Relaxed structures: amorphous Co70B17Si13

A learned potential made each cell by melting and quenching, and DFT then relaxed it at 0 K.

A cell of the glass, with its volume free (B17Co69Si13), relaxed in r2SCAN:
99
Lattice="9.9308 0 0 0 9.9308 0 0 0 9.9308" pbc="T T T"
Co 5.05 2.677 0.023
Co 8.697 9.339 0.07
Si 4.707 0.146 0.303
Co 6.117 4.788 0.342
B 1.46 1.754 0.393
Co 9.291 1.865 0.479
Si 3.645 4.947 0.524
B 8.907 7.301 0.493
Co 0.907 3.731 0.604
B 8.775 3.961 0.867
Co 6.549 8.97 0.941
Co 3.155 7.46 1.023
Co 2.589 0.12 1.103
Co 0.705 8.14 1.084
Si 7.117 2.487 1.206
Co 3.052 2.699 1.322
Co 7.141 6.582 1.266
B 5.324 7.601 1.591
Co 9.684 5.799 1.801
Si 9.75 0.135 1.932
Co 5.397 1.246 2.064
Co 4.83 5.88 2.24
B 1.561 6.787 2.184
Co 2.283 4.95 2.304
Co 4.963 3.539 2.412
Co 7.596 4.317 2.389
Co 8.535 8.157 2.42
Co 1.198 1.757 2.507
Co 4.478 8.977 2.764
Si 0.251 3.81 2.909
Co 7.26 0.153 2.975
Co 8.715 2.016 3.009
Co 1.979 9.16 3.103
Co 3.445 1.186 3.332
Co 3.023 7.039 3.486
Co 6.359 7.407 3.483
Si 8.318 6.109 3.605
Co 0.421 7.428 3.747
Si 6.645 2.596 3.845
Si 3.793 4.943 4.101
Co 2.379 3.129 4.217
Co 6.117 4.873 4.168
Co 9.745 9.834 4.217
Co 5.422 0.644 4.59
Co 1.161 5.318 4.557
Co 8.667 3.944 4.742
Si 7.819 8.686 4.734
B 5.571 8.534 4.94
Co 0.28 2.213 4.957
Co 3.564 8.824 4.992
Co 4.606 2.847 5.074
B 1.259 8.714 5.133
Co 2.108 0.69 5.175
Co 7.906 1.181 5.221
Co 4.815 6.645 5.319
B 9.438 5.808 5.654
Co 7.468 5.92 5.689
Si 2.52 6.875 5.728
B 5.233 4.802 6.094
Co 9.46 7.929 6.094
Co 6.827 3.607 6.189
B 6.296 9.646 6.172
Co 3.176 4.782 6.311
Si 0.943 3.921 6.389
Co 2.529 2.419 6.648
Co 6.748 7.781 6.614
Co 0.198 0.446 6.667
Co 4.036 0.518 6.807
Co 6.285 1.472 6.939
Si 4.445 7.991 7.126
Co 1.794 8.556 7.062
Co 0.878 6.071 7.17
Co 8.52 2.145 7.256
Co 8.891 4.481 7.259
Co 4.643 3.037 7.448
B 8.59 6.553 7.391
Co 8.062 9.589 7.446
B 2.086 0.607 7.513
Co 6.719 5.619 7.909
Si 4.609 5.114 8.247
Co 2.968 6.647 8.307
Co 5.829 9.3 8.337
Co 0.73 2.395 8.355
B 5.057 1.289 8.478
Co 7.054 3.416 8.641
B 0.582 4.57 8.579
Co 9.861 7.78 8.578
B 9.152 0.863 8.662
Co 2.562 4.075 8.656
Co 3.352 9.1 8.799
Co 7.465 7.614 8.918
Co 3.064 1.621 8.982
B 9.117 3.516 9.118
Co 1.022 0.048 9.162
Co 7.107 1.136 9.289
Co 8.731 5.522 9.43
B 1.838 8.031 9.358
Co 5.182 7.133 9.496
Co 1.335 6.01 9.901

A cell of the glass, with its volume free (B17Co71Si13), relaxed in r2SCAN:
101
Lattice="10.0154 0 0 0 10.0154 0 0 0 10.0154" pbc="T T T"
Co 6.748 1.037 0.024
Co 3.133 5.41 0.042
Co 9.63 3.268 0.152
B 4.107 7.425 0.255
B 3.046 1.2 0.47
Co 5.925 6.433 0.507
Co 4.794 2.347 0.618
Co 7.07 3.802 0.563
Co 8.222 6.431 0.686
Co 1.951 2.819 0.758
Co 0.836 5.326 0.755
Co 2.15 7.407 0.757
Co 7.681 8.824 0.942
B 8.252 2.108 1.083
Co 3.643 9.324 1.101
Si 4.886 4.594 1.249
Co 1.459 0.28 1.318
Co 0.016 7.915 1.5
B 5.251 8.14 1.58
B 9.51 9.838 1.559
B 6.64 1.961 1.854
Si 8.937 4.638 1.886
Co 5.676 0.125 2.046
Co 0.043 1.965 2.087
Co 4.024 6.601 2.172
B 0.922 3.905 2.332
Co 2.961 4.091 2.42
Co 8.001 0.576 2.614
Co 3.475 1.36 2.645
Co 6.637 5.329 2.711
Co 5.372 3.095 2.825
Co 6.754 7.682 2.773
Si 2.107 8.408 2.769
Co 1.57 5.988 2.868
Co 7.834 3.152 3.057
Co 9.015 6.544 3.111
B 1.674 0.914 3.411
Co 0.204 9.744 3.439
Co 4.52 8.644 3.511
Si 4.419 5.058 3.856
Co 1.607 2.798 3.953
Si 8.425 8.578 3.989
Co 9.906 4.432 4.093
Co 6.554 1.499 4.163
Si 9.419 2.007 4.193
B 7.997 5.053 4.197
Co 3.071 7.036 4.398
Co 3.947 2.934 4.676
Co 5.67 6.738 4.652
Co 2.408 9.445 4.723
Co 4.644 0.544 4.759
B 2.729 1.387 4.791
Co 6.297 4.13 4.904
Si 0.584 6.522 4.874
Co 6.431 9.028 5.035
Co 2.351 4.836 5.105
Co 8.494 0.383 5.352
Co 7.983 6.856 5.381
Co 0.887 1.107 5.74
B 0.319 3.246 5.702
Co 0.157 8.619 5.693
B 5.618 2.33 5.811
Co 7.835 2.613 5.845
B 6.571 0.806 6.131
Co 4.23 8.43 6.089
Co 8.511 4.743 6.229
Si 4.184 6.06 6.187
B 6.268 7.57 6.544
Co 2.124 2.985 6.623
Co 2.046 7.155 6.606
Co 4.551 3.784 6.738
Co 3.614 1.12 6.75
Co 0.689 4.98 6.79
Co 8.045 8.748 6.946
Co 6.342 5.559 6.951
Si 2.067 9.406 6.963
Si 9.467 6.948 7.18
Si 9.769 0.182 7.505
Co 5.752 9.453 7.508
Co 9.692 2.669 7.629
Co 7.747 1.05 7.78
Co 2.926 5.094 7.754
Co 5.597 2.005 7.869
Co 7.33 3.609 7.999
Co 4.692 6.77 8.365
Co 7.033 7.317 8.528
Co 1.714 1.044 8.726
Co 3.396 2.82 8.731
Co 3.222 8.502 8.691
Si 1.278 3.971 8.829
Co 9.014 5.214 8.762
Co 1.189 6.59 8.771
B 7.562 9.385 8.887
Co 5.183 4.407 8.961
B 6.94 5.393 9.032
Co 4.282 0.564 9.068
Co 9.143 8.075 9.153
B 8.182 2.319 9.274
Si 1.104 8.968 9.492
Co 5.619 8.801 9.739
Co 9.293 0.64 9.783

A cell of the glass, with its volume free (B17Co69Si13), relaxed in r2SCAN:
99
Lattice="9.932 0 0 0 9.932 0 0 0 9.932" pbc="T T T"
Co 3.441 2.966 0.317
Co 6.496 7.727 0.252
Co 1.47 1.244 0.352
Co 7.567 2.025 0.372
B 7.781 4.12 0.63
B 3.731 4.996 0.636
B 8.439 7.032 0.561
B 3.941 7.711 0.642
Co 5.688 4.243 0.812
Co 3.615 0.512 0.851
Co 1.419 3.987 1.026
Co 9.479 0.245 1.116
Si 9.577 2.541 1.259
Co 0.333 7.696 1.334
B 7.095 0.256 1.445
Co 2.32 6.145 1.499
Co 9.372 5.106 1.627
Co 5.505 1.839 1.651
Co 5.209 9.002 1.694
Co 4.776 6.416 1.84
Co 7.229 5.944 1.862
Co 8.009 8.466 2.149
B 2.074 0.29 2.232
Co 2.866 8.392 2.185
Co 2.159 2.243 2.47
Co 7.52 3.525 2.52
Co 3.595 4.154 2.579
B 6.31 7.551 2.58
Co 8.26 1.169 2.907
Co 0.572 9.244 3.134
Si 5.699 4.723 3.195
Si 1.172 5.12 3.195
B 1.532 7.328 3.237
Co 3.918 0.599 3.282
Co 0.067 3.159 3.364
B 8.296 5.15 3.469
Co 6.325 9.876 3.48
Co 9.512 6.903 3.561
B 3.558 2.527 3.896
Co 3.283 6.145 3.88
Co 4.875 7.871 3.906
Co 5.704 2.332 3.998
Co 7.213 6.781 4.21
Si 8.462 9.092 4.356
Co 1.836 0.992 4.453
Si 8.141 2.754 4.626
Co 2.666 8.571 4.564
Co 2.073 3.79 4.832
Co 4.402 4.043 5.072
Co 6.881 4.479 5.111
Co 9.577 1.05 5.174
Co 9.33 4.898 5.177
Co 1.29 6.376 5.197
Si 4.739 9.744 5.199
B 0.308 3.022 5.39
Si 5.253 6.148 5.365
Co 7.156 0.904 5.537
Co 0.584 8.716 5.581
Co 6.657 8.554 5.717
Co 3.711 1.761 5.77
Si 8.933 7.186 5.925
B 2.423 7.619 6.298
Co 5.877 2.628 6.467
Co 3.149 5.652 6.508
Co 4.449 7.856 6.586
Co 1.463 1.986 6.673
Co 8.808 2.971 6.821
Co 7 6.428 6.797
B 0.477 0.253 6.926
Co 1.005 4.432 7.015
Co 8.594 9.428 7.043
Co 2.564 9.53 6.957
Co 5.213 0.364 7.269
Co 3.442 3.485 7.419
Co 5.481 4.768 7.382
Si 8.875 5.306 7.542
Co 0.978 6.978 7.531
Co 7.268 1.216 7.923
B 3.081 7.156 7.925
Si 6.303 8.304 7.998
B 1.429 0.761 8.3
Co 3.377 1.282 8.447
Si 7.239 3.51 8.412
Co 8.495 7.518 8.441
Co 9.505 1.44 8.605
Si 1.522 2.999 8.787
Co 5.314 2.483 8.857
Co 4.192 8.763 8.907
Co 2.444 5.239 8.953
Co 0.417 9.063 8.961
B 4.405 4.344 9.062
Co 4.694 6.36 9.129
Co 9.331 3.818 9.244
Co 7.321 5.601 9.283
B 2.404 9.607 9.257
Si 8.073 9.523 9.464
Co 0.215 6.099 9.569
Co 2.171 7.628 9.641
Co 5.864 0.314 9.691

A cell of the glass, with its volume free (B17Co71Si13), relaxed in r2SCAN:
101
Lattice="10.0134 0 0 0 10.0134 0 0 0 10.0134" pbc="T T T"
Co 4.825 3.706 0.192
Co 8.227 9.722 0.197
Co 8.217 3.759 0.335
Co 4.231 8.773 0.344
Co 0.531 0.441 0.438
Co 6.556 1.882 0.464
Co 0.432 2.931 0.52
Si 6.442 5.311 0.509
Co 9.833 7.911 0.941
B 2.448 9.639 0.88
Co 4.108 1.26 0.989
Co 4.459 6.285 1.031
Co 6.682 7.681 1.009
Co 0.552 5.364 1.186
Si 6.11 9.801 1.214
Co 2.707 3.556 1.516
Co 2.401 7.48 1.497
Co 8.406 1.524 1.82
B 5.076 2.7 1.942
Si 1.963 1.419 2.045
Co 8.381 5.714 2.053
B 4.915 7.926 2.089
B 9.197 9.604 2.061
Co 6.81 3.661 2.247
Co 9.289 3.576 2.531
Co 1.163 9.357 2.476
Co 4.614 4.517 2.64
Co 3.645 9.42 2.723
Si 2.356 5.449 2.793
Co 6.254 6.258 2.829
Co 5.996 1.205 2.914
Si 0.565 7.175 2.945
Co 3.708 2.215 3.326
Co 8.322 7.663 3.323
Co 0.024 1.246 3.461
Co 1.512 3.262 3.524
Co 6.082 8.71 3.517
Co 3.972 6.932 3.575
B 2.26 8.255 3.708
Co 0.045 5.277 3.946
Co 8.094 9.914 3.867
Si 7.734 2.225 3.988
Co 7.673 4.654 4.33
B 5.459 5.246 4.414
Si 4.593 0.426 4.512
Co 5.627 3.11 4.498
Co 2.146 0.576 4.59
Co 0.179 8.983 4.616
Co 3.517 4.621 4.669
Co 9.569 3.158 4.856
Co 1.85 6.633 5.032
Co 6.812 6.694 5.137
Si 9.311 6.926 5.333
Co 3.29 8.583 5.372
Co 6.576 0.872 5.569
Si 3.391 2.551 5.581
Co 1.455 4.116 5.737
Co 5.646 8.601 5.781
Co 9.169 1.089 5.903
Co 4.307 6.491 5.944
B 0.838 10.001 6.145
Co 7.516 3.014 6.289
B 7.475 5.187 6.329
Co 8.1 8.978 6.308
B 5.521 2.379 6.4
Co 5.523 4.5 6.435
Co 4.24 0.555 6.743
B 0.159 2.833 6.73
Co 9.356 4.747 6.715
B 1.031 5.907 6.764
Co 1.769 1.689 6.918
Co 0.544 8.09 6.891
Co 3.123 4.629 7.155
Co 8.343 6.791 7.335
B 6.063 9.753 7.294
Si 6.148 6.741 7.372
Si 2.381 9.345 7.361
Co 2.607 6.904 7.555
Co 4.167 2.633 7.877
Co 4.453 8.313 7.889
Co 7.614 0.785 8.036
Co 0.018 0.317 8.063
Co 1.076 3.943 8.209
Co 8.968 2.742 8.265
Co 7.272 4.785 8.27
Co 6.357 2.771 8.416
Co 4.725 5.55 8.622
Co 0.461 6.278 8.673
Si 9.223 8.326 8.741
Co 6.849 8.493 8.651
B 0.9 1.92 8.814
B 9.275 4.705 8.888
Co 5.233 0.54 8.975
Co 2.699 0.714 9.082
Si 2.671 3.002 9.441
B 3.51 7.111 9.434
B 5.406 7.293 9.436
Co 1.726 8.338 9.358
B 8.753 1.599 9.82
Co 2.467 5.424 9.762
Co 8.363 6.347 9.805
